Relaxed structures: P63/mmc Hf3Al3C5(0001) on C2/c Y2SiO5(20-1)

12 cells of Hf3Al3C5(0001) on 2 of Y2SiO5(20-1), with [11-20] along [010]; the film is strained by +3.9% and +1.2% in the plane and −1.3% along its normal. The learned potential PET-MAD placed the film on the substrate, for up to three pairs of terminations. DFT then relaxed up to 6 Å on each side of the interface, with the rest of the substrate held and the rest of the film rigid, and the same atoms of each slab alone.

The interface (36 Al, 60 C, 36 Hf, 120 O, 24 Si and 48 Y atoms), relaxed in r2SCAN+rVV10:
324
Lattice="6.704 0 0 0 17.875 0 0 0 48" pbc="T T F"
O 3.131 0.918 7.05
O 6.483 9.856 7.05
O 0.349 5.807 7.602
O 3.701 14.744 7.602
Y 4.958 5.235 7.989
O 4.934 7.508 8.007
Y 1.606 14.172 7.989
O 1.582 16.445 8.007
O 3.585 3.387 8.084
O 0.233 12.325 8.084
Si 2.755 1.951 8.202
Y 0.362 7.988 8.178
Si 6.107 10.889 8.202
Y 3.714 16.925 8.178
O 2.525 8.719 8.426
O 5.877 17.656 8.426
O 1.224 2.347 8.675
O 4.576 11.284 8.675
O 3.182 6.132 9.021
Si 3.66 7.705 8.998
O 6.534 15.07 9.021
Si 0.308 16.643 8.998
Y 5.622 1.935 9.069
Y 2.27 10.873 9.069
Y 1.448 4.76 9.157
Y 4.8 13.697 9.157
O 3.427 1.187 9.534
O 5.942 4.146 9.538
O 0.075 10.125 9.534
O 2.59 13.084 9.538
O 0.807 6.858 10.155
O 4.159 15.795 10.155
O 4.192 8.215 10.441
O 0.84 17.152 10.441
O 6.092 1.834 11.104
O 2.74 10.772 11.104
Y 1.714 1.258 11.248
Y 5.066 10.195 11.248
O 1.453 3.858 11.428
O 4.805 12.796 11.428
Si 0.591 7.222 11.708
Si 3.943 16.159 11.708
Y 5.89 4.036 11.774
Y 2.538 12.974 11.774
O 3.839 4.965 11.875
O 0.487 13.903 11.875
O 6.633 8.68 11.984
O 3.281 17.618 11.984
O 3.361 2.421 12.331
O 0.009 11.358 12.331
O 6.266 6.15 12.361
Y 4.201 7.116 12.45
O 2.914 15.087 12.361
Y 0.849 16.053 12.45
Si 2.741 3.924 12.464
Si 6.093 12.862 12.464
O 1.938 7.293 12.659
O 5.29 16.231 12.659
Y 5.062 0.92 12.851
Y 1.71 9.857 12.851
O 0.649 0.375 13.06
O 4.001 9.313 13.06
O 5.722 2.968 13.724
O 2.37 11.906 13.724
O 2.37 4.363 13.972
O 5.722 13.301 13.972
O 4.001 6.956 14.637
O 0.649 15.894 14.637
Y 1.71 6.412 14.845
Y 5.062 15.349 14.845
O 5.29 0.038 15.037
O 1.938 8.976 15.037
Y 0.849 0.216 15.247
Si 6.093 3.407 15.232
Y 4.201 9.153 15.247
Si 2.741 12.345 15.232
O 2.914 1.182 15.335
O 6.266 10.119 15.335
O 0.009 4.911 15.366
O 3.361 13.848 15.366
O 0.438 2.356 15.9
O 6.695 7.564 15.87
O 3.79 11.293 15.9
O 3.344 16.502 15.87
Si 3.963 0.131 16.004
Y 2.503 3.322 15.989
Si 0.611 9.068 16.004
Y 5.855 12.259 15.989
O 4.766 3.5 16.199
O 1.414 12.437 16.199
Y 4.994 6.064 16.391
Y 1.642 15.001 16.391
O 2.703 5.519 16.599
O 6.055 14.457 16.599
O 4.334 8.112 17.264
O 0.982 17.049 17.264
O 4.334 0.57 17.511
O 0.982 9.507 17.511
O 2.703 3.162 18.176
O 6.055 12.1 18.176
Y 4.994 2.618 18.384
Y 1.642 11.555 18.384
O 4.766 5.182 18.576
O 1.414 14.119 18.576
Y 2.503 5.36 18.786
Si 3.963 8.551 18.771
Y 5.855 14.297 18.786
Si 0.611 17.488 18.771
O 6.695 1.117 18.905
O 0.438 6.325 18.875
O 3.344 10.054 18.905
O 3.79 15.263 18.875
O 0.009 3.771 19.41
O 2.914 7.5 19.44
O 3.361 12.708 19.41
O 6.266 16.437 19.44
Si 6.093 5.274 19.543
Y 0.849 8.466 19.528
Si 2.741 14.212 19.543
Y 4.201 17.403 19.528
O 5.29 8.643 19.738
O 1.938 17.581 19.738
Y 1.71 2.27 19.93
Y 5.062 11.207 19.93
O 4.001 1.725 20.138
O 0.649 10.663 20.138
O 2.37 4.318 20.803
O 5.722 13.255 20.803
O 5.722 5.713 21.051
O 2.37 14.651 21.051
O 0.649 8.306 21.715
O 4.001 17.244 21.715
Y 5.062 7.761 21.923
Y 1.71 16.699 21.923
O 1.938 1.388 22.115
O 5.29 10.326 22.115
Y 4.222 1.588 22.285
Si 2.767 4.781 22.301
Y 0.85 10.515 22.326
O 2.913 11.397 22.252
Si 6.117 13.654 22.314
O 6.297 2.56 22.416
O 3.306 6.32 22.356
O 0.011 15.166 22.42
O 3.886 3.762 22.876
O 0.53 12.629 22.892
O 6.679 17.849 22.862
Si 3.95 10.447 23.047
Y 2.557 13.609 23.04
Si 0.6 1.462 23.069
Y 5.899 4.696 23.072
O 3.434 8.893 23.161
O 1.482 4.838 23.346
O 4.803 13.653 23.291
Y 5.017 16.306 23.388
Y 1.627 7.394 23.469
O 6.06 6.891 23.709
O 2.763 15.768 23.666
O 4.313 0.45 24.179
O 1.197 9.616 24.538
O 4.147 11.012 24.545
O 0.861 1.817 24.625
O 6.207 4.554 25.296
O 2.615 13.468 25.257
O 3.36 2.62 25.535
Y 1.548 3.783 25.538
O 4.856 15.2 25.499
Si 3.837 1.051 25.589
O 3.738 5.761 25.583
Y 4.803 12.898 25.649
O 0.477 16.26 25.58
O 1.402 7.008 25.684
O 6.65 11.672 25.723
Si 0.347 10.101 25.848
Y 5.817 6.739 25.942
Y 2.672 15.745 25.926
O 5.801 9.084 26.124
O 2.696 0.09 26.174
Y 3.584 9.694 26.215
Y 0.508 0.514 26.536
O 5.144 1.252 26.496
Si 6.052 15.599 26.528
Si 2.635 6.421 26.561
Y 5.057 3.468 26.727
Y 1.606 12.671 26.944
O 1.509 10.305 27.099
O 6.52 14.165 27.229
O 3.391 7.671 27.332
O 4.186 11.419 27.291
O 0.447 2.625 27.351
O 1.982 5.172 27.389
O 5.438 16.743 27.463
Al 4.828 11.054 29.005
Al 3.359 14.061 28.963
Al 0.163 2.217 29.129
Al 5.152 5.172 29.103
Al 1.562 10.69 29.099
Al 6.607 13.984 29.148
Al 1.688 16.842 29.053
Al 1.714 5.011 29.167
Al 3.344 7.933 29.175
Al 6.66 7.939 29.181
Al 5.066 16.94 29.18
Al 3.393 2.016 29.288
C 1.594 12.806 29.491
C 6.545 9.937 29.74
C 1.713 1.045 29.794
C 5.123 1.088 29.78
C 3.428 3.995 29.798
C 3.291 9.892 29.757
C 4.974 12.975 29.841
C 1.667 6.992 29.879
C 3.366 15.97 29.912
C 0.063 4.088 29.956
C 5.013 7.029 29.971
C 0.015 15.902 29.959
Hf 0.016 0.07 31.332
Hf 5.019 8.997 31.347
Hf 3.315 12.008 31.3
Hf 6.638 11.957 31.317
Hf 3.343 0.043 31.372
Hf 1.695 3.078 31.431
Hf 5.078 3.091 31.359
Hf 0.016 6.024 31.402
Hf 3.39 6.034 31.38
Hf 1.668 8.959 31.393
Hf 1.665 15.041 31.366
Hf 5.002 14.953 31.356
C 1.648 10.989 32.529
C 4.993 11.001 32.535
C 3.37 2.048 32.585
C 0.024 2.052 32.579
C 1.702 5.024 32.606
C 5.035 5.031 32.595
C 3.339 8.012 32.589
C 6.696 8.025 32.59
C 3.331 13.946 32.551
C 6.695 13.935 32.556
C 1.678 16.946 32.572
C 5.037 16.961 32.579
Hf 1.681 1.061 33.944
Hf 5.034 1.06 33.921
Hf 3.366 4.044 33.946
Hf 1.679 7.021 33.948
Hf 3.342 10.002 33.919
Hf 6.697 9.996 33.935
Hf 1.66 12.974 33.905
Hf 5.016 12.966 33.927
Hf 6.695 15.959 33.942
Hf 0.004 4.046 33.959
Hf 5.025 7.033 33.953
Hf 3.356 15.955 33.95
C 3.351 0.074 35.253
C 6.703 0.074 35.253
C 1.675 3.053 35.253
C 5.027 3.053 35.253
C 3.351 6.032 35.253
C 6.703 6.032 35.253
C 1.675 9.011 35.253
C 5.027 9.011 35.253
C 3.351 11.99 35.253
C 6.703 11.99 35.253
C 1.675 14.97 35.253
C 5.027 14.97 35.253
Hf 3.35 2.056 36.528
Hf 6.702 2.056 36.528
Hf 1.674 5.035 36.528
Hf 5.026 5.035 36.528
Hf 3.35 8.014 36.528
Hf 6.702 8.014 36.528
Hf 1.674 10.993 36.528
Hf 5.026 10.993 36.528
Hf 3.35 13.973 36.528
Hf 6.702 13.973 36.528
Hf 1.674 16.952 36.528
Hf 5.026 16.952 36.528
C 1.675 1.075 37.899
C 5.027 1.075 37.899
C 3.351 4.054 37.899
C 6.703 4.054 37.899
C 1.675 7.034 37.899
C 5.027 7.034 37.899
C 3.351 10.013 37.899
C 6.703 10.013 37.899
C 1.675 12.992 37.899
C 5.027 12.992 37.899
C 3.351 15.971 37.899
C 6.703 15.971 37.899
Al 0 0.085 38.791
Al 3.352 0.085 38.791
Al 1.676 3.065 38.791
Al 5.028 3.065 38.791
Al 0 6.044 38.791
Al 3.352 6.044 38.791
Al 1.676 9.023 38.791
Al 5.028 9.023 38.791
Al 0 12.002 38.791
Al 3.352 12.002 38.791
Al 1.676 14.981 38.791
Al 5.028 14.981 38.791
C 3.347 0.082 40.75
C 6.699 0.082 40.75
C 1.671 3.061 40.75
C 5.023 3.061 40.75
C 3.347 6.04 40.75
C 6.699 6.04 40.75
C 1.671 9.02 40.75
C 5.023 9.02 40.75
C 3.347 11.999 40.75
C 6.699 11.999 40.75
C 1.671 14.978 40.75
C 5.023 14.978 40.75
Al 1.671 1.094 40.938
Al 5.023 1.094 40.938
Al 3.347 4.073 40.938
Al 6.699 4.073 40.938
Al 1.671 7.052 40.938
Al 5.023 7.052 40.938
Al 3.347 10.031 40.938
Al 6.699 10.031 40.938
Al 1.671 13.011 40.938
Al 5.023 13.011 40.938
Al 3.347 15.99 40.938
Al 6.699 15.99 40.938

The strained slab of P63/mmc Hf3Al3C5(0001) alone (36 Al, 60 C and 36 Hf atoms), relaxed in r2SCAN+rVV10:
132
Lattice="6.704 0 0 0 17.875 0 0 0 25.6" pbc="T T F"
Al 3.33 2.014 6.916
Al 6.682 2.015 6.916
Al 1.654 4.994 6.916
Al 5.006 4.994 6.916
Al 3.33 7.973 6.916
Al 6.682 7.973 6.916
Al 1.654 10.952 6.916
Al 5.006 10.952 6.916
Al 3.33 13.931 6.916
Al 6.682 13.931 6.916
Al 1.654 16.911 6.916
Al 5.006 16.91 6.916
C 1.654 1.012 7.433
C 5.006 1.012 7.433
C 3.33 3.991 7.433
C 6.682 3.991 7.432
C 1.654 6.97 7.433
C 5.006 6.97 7.433
C 3.33 9.949 7.433
C 6.682 9.949 7.433
C 1.654 12.928 7.433
C 5.006 12.928 7.433
C 3.33 15.907 7.433
C 6.682 15.908 7.433
Hf 3.329 0.057 9.112
Hf 6.681 0.058 9.112
Hf 1.653 3.037 9.112
Hf 5.005 3.037 9.112
Hf 3.329 6.016 9.112
Hf 6.681 6.016 9.112
Hf 1.653 8.995 9.112
Hf 5.005 8.995 9.112
Hf 3.329 11.974 9.112
Hf 6.681 11.974 9.112
Hf 1.653 14.953 9.112
Hf 5.005 14.954 9.112
C 3.33 2.034 10.264
C 6.681 2.034 10.264
C 1.653 5.013 10.264
C 5.005 5.013 10.264
C 3.33 7.992 10.264
C 6.682 7.992 10.264
C 1.653 10.971 10.264
C 5.005 10.971 10.264
C 3.33 13.95 10.264
C 6.681 13.95 10.264
C 1.653 16.93 10.264
C 5.005 16.93 10.264
Hf 1.654 1.045 11.639
Hf 5.006 1.045 11.639
Hf 3.33 4.024 11.639
Hf 6.682 4.024 11.639
Hf 1.654 7.003 11.64
Hf 5.006 7.003 11.64
Hf 3.33 9.982 11.639
Hf 6.682 9.982 11.639
Hf 1.654 12.961 11.64
Hf 5.006 12.961 11.639
Hf 3.33 15.941 11.64
Hf 6.682 15.941 11.64
C 3.33 0.056 12.952
C 6.682 0.056 12.952
C 1.653 3.035 12.952
C 5.005 3.035 12.952
C 3.33 6.015 12.952
C 6.682 6.015 12.952
C 1.653 8.994 12.952
C 5.005 8.994 12.952
C 3.33 11.973 12.952
C 6.682 11.973 12.952
C 1.653 14.952 12.952
C 5.005 14.952 12.952
Hf 3.329 2.038 14.226
Hf 6.681 2.038 14.226
Hf 1.653 5.018 14.226
Hf 5.005 5.018 14.226
Hf 3.329 7.997 14.226
Hf 6.681 7.997 14.226
Hf 1.653 10.976 14.226
Hf 5.005 10.976 14.226
Hf 3.329 13.955 14.226
Hf 6.681 13.955 14.226
Hf 1.653 16.934 14.226
Hf 5.005 16.934 14.226
C 1.653 1.058 15.597
C 5.005 1.058 15.597
C 3.329 4.037 15.597
C 6.681 4.037 15.597
C 1.653 7.016 15.597
C 5.005 7.016 15.597
C 3.329 9.995 15.597
C 6.681 9.995 15.597
C 1.653 12.974 15.597
C 5.005 12.974 15.597
C 3.329 15.954 15.597
C 6.681 15.954 15.597
Al 3.331 0.068 16.489
Al 6.683 0.068 16.489
Al 1.655 3.047 16.489
Al 5.007 3.047 16.489
Al 3.331 6.026 16.489
Al 6.683 6.026 16.489
Al 1.655 9.005 16.489
Al 5.007 9.005 16.489
Al 3.331 11.985 16.489
Al 6.683 11.985 16.489
Al 1.655 14.964 16.489
Al 5.007 14.964 16.489
C 3.326 0.065 18.449
C 6.678 0.065 18.449
C 1.65 3.044 18.449
C 5.002 3.044 18.449
C 3.326 6.023 18.449
C 6.678 6.023 18.449
C 1.65 9.002 18.449
C 5.002 9.002 18.449
C 3.326 11.981 18.449
C 6.678 11.981 18.449
C 1.65 14.96 18.449
C 5.002 14.96 18.449
Al 1.65 1.076 18.636
Al 5.002 1.076 18.636
Al 3.326 4.056 18.636
Al 6.678 4.056 18.636
Al 1.65 7.035 18.636
Al 5.002 7.035 18.636
Al 3.326 10.014 18.636
Al 6.678 10.014 18.636
Al 1.65 12.993 18.636
Al 5.002 12.993 18.636
Al 3.326 15.972 18.636
Al 6.678 15.972 18.636

The interface (36 Al, 60 C, 36 Hf, 120 O, 24 Si and 48 Y atoms), relaxed in r2SCAN+rVV10:
324
Lattice="6.704 0 0 0 17.875 0 0 0 48" pbc="T T F"
O 3.131 0.918 7.014
O 6.483 9.856 7.014
O 0.349 5.807 7.566
O 3.701 14.744 7.566
O 3.585 3.387 8.048
Y 4.958 5.235 7.953
O 4.934 7.508 7.971
O 0.233 12.325 8.048
Y 1.606 14.172 7.953
O 1.582 16.445 7.971
Y 0.362 7.988 8.142
Y 3.714 16.925 8.142
Si 2.755 1.951 8.166
Si 6.107 10.889 8.166
O 2.525 8.719 8.39
O 5.877 17.656 8.39
O 1.224 2.347 8.639
O 4.576 11.284 8.639
Y 5.622 1.935 9.033
O 3.182 6.132 8.985
Si 3.66 7.705 8.962
Y 2.27 10.873 9.033
O 6.534 15.07 8.985
Si 0.308 16.643 8.962
Y 1.448 4.76 9.121
Y 4.8 13.697 9.121
O 3.427 1.187 9.497
O 5.942 4.146 9.502
O 0.075 10.125 9.497
O 2.59 13.084 9.502
O 0.807 6.858 10.119
O 4.159 15.795 10.119
O 4.192 8.215 10.405
O 0.84 17.152 10.405
O 6.092 1.834 11.067
O 2.74 10.772 11.067
Y 1.714 1.258 11.211
Y 5.066 10.195 11.211
O 1.453 3.858 11.392
O 4.805 12.796 11.392
Y 5.89 4.036 11.738
Si 0.591 7.222 11.672
Y 2.538 12.974 11.738
Si 3.943 16.159 11.672
O 3.839 4.965 11.839
O 0.487 13.903 11.839
O 6.633 8.68 11.948
O 3.281 17.618 11.948
O 3.361 2.421 12.295
O 6.266 6.15 12.325
O 0.009 11.358 12.295
O 2.914 15.087 12.325
Si 2.741 3.924 12.428
Y 4.201 7.116 12.413
Si 6.093 12.862 12.428
Y 0.849 16.053 12.413
O 1.938 7.293 12.623
O 5.29 16.231 12.623
Y 5.062 0.92 12.815
Y 1.71 9.857 12.815
O 0.649 0.375 13.024
O 4.001 9.313 13.024
O 5.722 2.968 13.688
O 2.37 11.906 13.688
O 2.37 4.363 13.936
O 5.722 13.301 13.936
O 4.001 6.956 14.601
O 0.649 15.894 14.601
Y 1.71 6.412 14.809
Y 5.062 15.349 14.809
O 5.29 0.038 15.001
O 1.938 8.976 15.001
Y 0.849 0.216 15.211
Si 6.093 3.407 15.196
Y 4.201 9.153 15.211
Si 2.741 12.345 15.196
O 2.914 1.182 15.299
O 0.009 4.911 15.329
O 6.266 10.119 15.299
O 3.361 13.848 15.329
O 6.695 7.564 15.834
O 3.344 16.502 15.834
O 0.438 2.356 15.864
O 3.79 11.293 15.864
Si 3.963 0.131 15.967
Y 2.503 3.322 15.953
Si 0.611 9.068 15.967
Y 5.855 12.259 15.953
O 4.766 3.5 16.163
O 1.414 12.437 16.163
Y 4.994 6.064 16.355
Y 1.642 15.001 16.355
O 2.703 5.519 16.563
O 6.055 14.457 16.563
O 4.334 8.112 17.228
O 0.982 17.049 17.228
O 4.334 0.57 17.475
O 0.982 9.507 17.475
O 2.703 3.162 18.14
O 6.055 12.1 18.14
Y 4.994 2.618 18.348
Y 1.642 11.555 18.348
O 4.766 5.182 18.54
O 1.414 14.119 18.54
Si 3.963 8.551 18.735
Si 0.611 17.488 18.735
Y 2.503 5.36 18.75
O 0.438 6.325 18.838
Y 5.855 14.297 18.75
O 3.79 15.263 18.838
O 6.695 1.117 18.869
O 3.344 10.054 18.869
O 0.009 3.771 19.373
O 2.914 7.5 19.404
O 3.361 12.708 19.373
O 6.266 16.437 19.404
Si 6.093 5.274 19.507
Y 0.849 8.466 19.492
Si 2.741 14.212 19.507
Y 4.201 17.403 19.492
O 5.29 8.643 19.702
O 1.938 17.581 19.702
Y 1.71 2.27 19.894
Y 5.062 11.207 19.894
O 4.001 1.725 20.102
O 0.649 10.663 20.102
O 2.37 4.318 20.767
O 5.722 13.255 20.767
O 5.722 5.713 21.014
O 2.37 14.651 21.014
O 0.649 8.306 21.679
O 4.001 17.244 21.679
Y 5.062 7.761 21.887
Y 1.71 16.699 21.887
O 1.938 1.388 22.079
O 5.29 10.326 22.079
Y 4.229 1.55 22.271
O 6.276 2.606 22.345
Si 2.728 4.735 22.28
Y 0.874 10.488 22.276
O 2.945 11.484 22.272
Si 6.126 13.672 22.278
O 3.364 6.236 22.409
O 0.011 15.192 22.373
O 6.602 0.061 22.702
O 3.273 8.944 22.803
O 3.789 3.697 22.943
O 0.534 12.645 22.861
Si 0.587 1.51 22.99
Si 3.935 10.424 23.011
Y 2.57 13.586 22.965
Y 5.823 4.672 23.059
O 1.396 4.811 23.241
O 4.834 13.703 23.301
Y 1.675 7.404 23.421
Y 5.087 16.383 23.434
O 6.072 6.848 23.638
O 2.801 15.78 23.605
O 4.287 0.516 24.267
O 0.792 9.403 24.281
O 0.917 1.89 24.526
O 4.104 10.819 24.567
O 0.363 16.566 25.114
O 2.659 13.503 25.219
O 5.95 4.563 25.401
O 3.682 7.438 25.368
Y 1.614 3.897 25.453
Y 4.768 12.859 25.526
O 1.346 6.292 25.559
Si 3.936 1.068 25.748
Y 5.803 6.788 25.735
Si 0.285 9.996 25.709
O 6.477 11.559 25.699
O 4.79 15.32 25.743
Y 2.467 15.683 25.683
O 3.349 2.596 25.829
O 5.879 8.973 26.324
Si 6.258 15.769 26.305
Si 2.647 6.739 26.418
O 2.898 17.836 26.397
Y 0.729 0.751 26.513
O 5.315 1.348 26.553
Y 3.666 9.634 26.578
O 1.594 10.273 26.611
O 0.438 14.44 26.608
Y 1.544 12.464 26.847
Y 5.144 3.452 27.13
O 3.304 5.377 27.052
O 0.843 2.853 27.183
O 3.679 11.789 27.19
O 2.271 7.961 27.363
O 6.301 16.907 27.428
Al 1.416 2.603 28.972
Al 3.232 5.44 29.047
Al 1.72 8.384 29.062
Al 3.456 11.532 29.056
Al 6.445 17.276 29.201
Al 3.163 17.429 29.232
C 1.436 0.568 29.351
C 3.205 3.477 29.438
C 4.923 6.487 29.44
Al 5.065 8.454 29.409
C 3.396 9.535 29.404
C 1.646 12.449 29.403
Al 6.619 5.486 29.493
C 0.049 9.432 29.535
Al 6.652 11.387 29.488
Al 1.525 14.448 29.455
Al 4.942 14.42 29.457
C 3.228 15.437 29.452
C 4.838 0.471 29.63
C 6.43 3.531 29.566
C 1.599 6.439 29.567
C 5.052 12.489 29.607
C 6.585 15.392 29.69
Al 4.82 2.391 29.829
Al 1.499 0.565 31.359
Al 3.11 3.566 31.426
Al 4.882 6.455 31.443
Al 3.284 9.5 31.388
Al 1.654 12.415 31.432
Al 4.893 0.381 31.541
Al 6.612 3.51 31.508
Al 1.613 6.496 31.487
Al 6.688 9.405 31.483
Al 4.947 12.428 31.52
Al 3.233 15.45 31.465
Al 6.595 15.422 31.575
C 1.544 2.513 32.346
C 4.882 2.5 32.264
C 6.588 5.497 32.345
C 4.941 8.459 32.308
C 6.648 11.437 32.326
C 1.594 14.408 32.339
C 3.243 5.489 32.365
C 1.619 8.473 32.366
C 3.271 11.444 32.353
C 4.908 14.434 32.383
C 3.199 17.395 32.358
C 6.599 17.409 32.399
Hf 3.226 1.535 33.712
Hf 6.597 1.519 33.735
Hf 4.906 4.515 33.733
Hf 3.251 7.504 33.732
Hf 6.596 7.478 33.733
Hf 1.591 10.462 33.733
Hf 4.936 10.459 33.729
Hf 6.62 13.438 33.746
Hf 3.257 13.45 33.74
Hf 1.575 16.451 33.742
Hf 1.562 4.523 33.758
Hf 4.92 16.411 33.778
C 1.573 0.533 35.005
C 4.925 0.533 35.005
C 3.249 3.512 35.005
C 6.601 3.512 35.005
C 1.573 6.491 35.005
C 4.925 6.491 35.005
C 3.249 9.471 35.005
C 6.601 9.471 35.005
C 1.573 12.45 35.005
C 4.925 12.45 35.005
C 3.249 15.429 35.005
C 6.601 15.429 35.005
Hf 1.572 2.518 36.347
Hf 4.924 2.518 36.347
Hf 3.248 5.497 36.347
Hf 6.6 5.497 36.347
Hf 1.572 8.476 36.347
Hf 4.924 8.476 36.347
Hf 3.248 11.456 36.347
Hf 6.6 11.456 36.347
Hf 1.572 14.435 36.347
Hf 4.924 14.435 36.347
Hf 3.248 17.414 36.347
Hf 6.6 17.414 36.347
C 3.247 1.526 37.701
C 6.599 1.526 37.701
C 1.571 4.505 37.701
C 4.923 4.505 37.701
C 3.247 7.485 37.701
C 6.599 7.485 37.701
C 1.571 10.464 37.701
C 4.923 10.464 37.701
C 3.247 13.443 37.701
C 6.599 13.443 37.701
C 1.571 16.422 37.701
C 4.923 16.422 37.701
Hf 1.573 0.525 38.858
Hf 4.925 0.525 38.858
Hf 3.249 3.504 38.858
Hf 6.601 3.504 38.858
Hf 1.573 6.484 38.858
Hf 4.925 6.484 38.858
Hf 3.249 9.463 38.858
Hf 6.601 9.463 38.858
Hf 1.573 12.442 38.858
Hf 4.925 12.442 38.858
Hf 3.249 15.421 38.858
Hf 6.601 15.421 38.858
C 1.577 2.546 40.6
C 4.929 2.546 40.6
C 3.253 5.525 40.6
C 6.605 5.525 40.6
C 1.577 8.504 40.6
C 4.929 8.504 40.6
C 3.253 11.483 40.6
C 6.605 11.483 40.6
C 1.577 14.463 40.6
C 4.929 14.463 40.6
C 3.253 17.442 40.6
C 6.605 17.442 40.6
Al 3.252 1.543 41.014
Al 6.604 1.543 41.014
Al 1.576 4.522 41.014
Al 4.928 4.522 41.014
Al 3.252 7.501 41.014
Al 6.604 7.501 41.014
Al 1.576 10.481 41.014
Al 4.928 10.481 41.014
Al 3.252 13.46 41.014
Al 6.604 13.46 41.014
Al 1.576 16.439 41.014
Al 4.928 16.439 41.014

The strained slab of P63/mmc Hf3Al3C5(0001) alone (36 Al, 60 C and 36 Hf atoms), relaxed in r2SCAN+rVV10:
132
Lattice="6.704 0 0 0 17.875 0 0 0 25.6" pbc="T T F"
Al 1.58 2.458 6.952
Al 4.932 2.458 6.952
Al 3.256 5.437 6.952
Al 6.608 5.438 6.952
Al 1.58 8.417 6.952
Al 4.932 8.416 6.952
Al 3.256 11.396 6.952
Al 6.608 11.396 6.952
Al 1.579 14.375 6.952
Al 4.932 14.375 6.952
Al 3.256 17.354 6.952
Al 6.608 17.354 6.952
C 1.58 0.497 7.134
C 4.931 0.497 7.134
C 3.256 3.476 7.134
C 6.608 3.477 7.134
C 1.58 6.456 7.134
C 4.931 6.455 7.134
C 3.256 9.434 7.134
C 6.608 9.435 7.134
C 1.58 12.414 7.134
C 4.932 12.414 7.134
C 3.256 15.392 7.134
C 6.608 15.393 7.134
Al 1.581 0.486 9.094
Al 4.933 0.486 9.095
Al 3.257 3.466 9.095
Al 6.609 3.466 9.094
Al 1.581 6.445 9.095
Al 4.933 6.445 9.095
Al 3.257 9.424 9.094
Al 6.609 9.424 9.094
Al 1.581 12.403 9.094
Al 4.933 12.403 9.095
Al 3.257 15.382 9.094
Al 6.609 15.382 9.094
C 1.581 2.481 9.985
C 4.933 2.481 9.985
C 3.257 5.46 9.985
C 6.609 5.46 9.985
C 1.581 8.44 9.985
C 4.933 8.44 9.985
C 3.257 11.419 9.985
C 6.609 11.419 9.986
C 1.581 14.398 9.985
C 4.933 14.398 9.985
C 3.257 17.377 9.985
C 6.609 17.377 9.985
Hf 3.257 1.504 11.364
Hf 6.609 1.504 11.364
Hf 1.581 4.483 11.364
Hf 4.933 4.483 11.364
Hf 3.257 7.462 11.364
Hf 6.609 7.462 11.364
Hf 1.581 10.441 11.364
Hf 4.933 10.441 11.364
Hf 3.257 13.421 11.364
Hf 6.609 13.421 11.364
Hf 1.581 16.4 11.364
Hf 4.933 16.4 11.364
C 1.581 0.506 12.636
C 4.933 0.506 12.636
C 3.257 3.485 12.636
C 6.609 3.485 12.636
C 1.581 6.464 12.636
C 4.933 6.464 12.636
C 3.257 9.443 12.636
C 6.609 9.443 12.636
C 1.581 12.423 12.636
C 4.933 12.423 12.636
C 3.257 15.402 12.636
C 6.609 15.402 12.636
Hf 1.581 2.491 13.977
Hf 4.933 2.491 13.977
Hf 3.257 5.47 13.977
Hf 6.609 5.47 13.977
Hf 1.581 8.449 13.977
Hf 4.933 8.449 13.977
Hf 3.257 11.428 13.977
Hf 6.609 11.428 13.977
Hf 1.581 14.408 13.977
Hf 4.933 14.408 13.977
Hf 3.257 17.387 13.977
Hf 6.609 17.387 13.977
C 3.256 1.499 15.332
C 6.608 1.499 15.332
C 1.58 4.478 15.332
C 4.932 4.478 15.332
C 3.256 7.457 15.332
C 6.608 7.457 15.332
C 1.58 10.437 15.332
C 4.932 10.437 15.332
C 3.256 13.416 15.332
C 6.608 13.416 15.332
C 1.58 16.395 15.332
C 4.932 16.395 15.332
Hf 1.581 0.498 16.489
Hf 4.934 0.498 16.489
Hf 3.257 3.477 16.489
Hf 6.61 3.477 16.489
Hf 1.581 6.456 16.489
Hf 4.934 6.456 16.489
Hf 3.257 9.436 16.489
Hf 6.61 9.436 16.489
Hf 1.581 12.415 16.489
Hf 4.934 12.415 16.489
Hf 3.257 15.394 16.489
Hf 6.61 15.394 16.489
C 1.586 2.519 18.231
C 4.938 2.519 18.231
C 3.262 5.498 18.231
C 6.614 5.498 18.231
C 1.586 8.477 18.231
C 4.938 8.477 18.231
C 3.262 11.456 18.231
C 6.614 11.456 18.231
C 1.586 14.435 18.231
C 4.938 14.435 18.231
C 3.262 17.415 18.231
C 6.614 17.415 18.231
Al 3.261 1.516 18.645
Al 6.613 1.516 18.645
Al 1.585 4.495 18.645
Al 4.937 4.495 18.645
Al 3.261 7.474 18.645
Al 6.613 7.474 18.645
Al 1.585 10.453 18.645
Al 4.937 10.453 18.645
Al 3.261 13.432 18.645
Al 6.613 13.432 18.645
Al 1.585 16.412 18.645
Al 4.937 16.412 18.645
